Relaxed crystal structures

AlVO4 (P3121), relaxed in r2SCAN+U:
{"group": "P3_121", "cell": {"a": 5.272, "c": 11.563}, "sites": [["Al", "3a", 0.4651, 0, "1/3"], ["V", "3b", 0.465, 0, "5/6"], ["O", "6c", 0.4165, 0.2771, 0.3935], ["O", "6c", 0.4157, 0.2702, 0.8901]]}

BeV2O6 (C2), relaxed in r2SCAN+U:
{"group": "C2", "cell": {"a": 8.416, "b": 5.365, "c": 5.56, "beta": 91.82}, "sites": [["Be", "2a", 0, 0.47, 0], ["V", "4c", 0.2253, 0.7552, 0.6768], ["O", "4c", 0.1467, 0.2969, 0.0951], ["O", "4c", 0.0566, 0.6424, 0.7787], ["O", "4c", 0.809, 0.0397, 0.475]]}

AlVO4 (C2221), relaxed in r2SCAN+U:
{"group": "C222_1", "cell": {"a": 7.877, "b": 7.878, "c": 7.837}, "sites": [["Al", "4b", 0, 0.227, 0.25], ["V", "4a", 0.273, 0, 0], ["O", "8c", 0.1487, 0.0986, 0.1467], ["O", "8c", 0.3976, 0.1458, 0.9006]]}

MgV2SiO8 (I-42d), relaxed in r2SCAN+U:
{"group": "I-42d", "cell": {"a": 7.999, "c": 16.078}, "sites": [["Mg", "4a", 0, 0, 0], ["Si", "4b", 0, 0, 0.5], ["V", "8d", 0.274, 0.25, 0.125], ["O", "16e", 0.1556, 0.1225, 0.0702], ["O", "16e", 0.4041, 0.365, 0.0574]]}

VO(BO3) (P3), relaxed in r2SCAN+U:
{"group": "P3", "cell": {"a": 5.228, "c": 4.581}, "sites": [["V", "1a", 0, 0, 0.124], ["B", "1b", "1/3", "2/3", 0.0171], ["O", "1a", 0, 0, 0.4677], ["O", "3d", 0.2228, 0.3693, 0.0109]]}

VO(BO3) (P2/c), relaxed in r2SCAN+U:
{"group": "P2/c", "cell": {"a": 10.514, "b": 4.807, "c": 8.425, "beta": 89.85}, "sites": [["B", "2e", 0, 0.9505, 0.25], ["V", "2f", 0.5, 0.5532, 0.25], ["V", "4g", 0.1664, 0.2467, 0.0168], ["B", "4g", 0.6677, 0.7497, 0.5154], ["O", "4g", 0.2878, 0.0358, 0.9612], ["O", "4g", 0.7749, 0.5786, 0.4646], ["O", "4g", 0.102, 0.1303, 0.1903], ["O", "4g", 0.6147, 0.6511, 0.6656], ["O", "4g", 0.0507, 0.2285, 0.8751], ["O", "4g", 0.5687, 0.7531, 0.393]]}

VO(BO3) (C2221), relaxed in r2SCAN+U:
{"group": "C222_1", "cell": {"a": 6.946, "b": 6.974, "c": 6.751}, "sites": [["B", "4b", 0, 0.1982, 0.25], ["V", "4a", 0.3016, 0, 0], ["O", "8c", 0.1612, 0.0758, 0.1904], ["O", "8c", 0.4443, 0.1835, 0.9183]]}
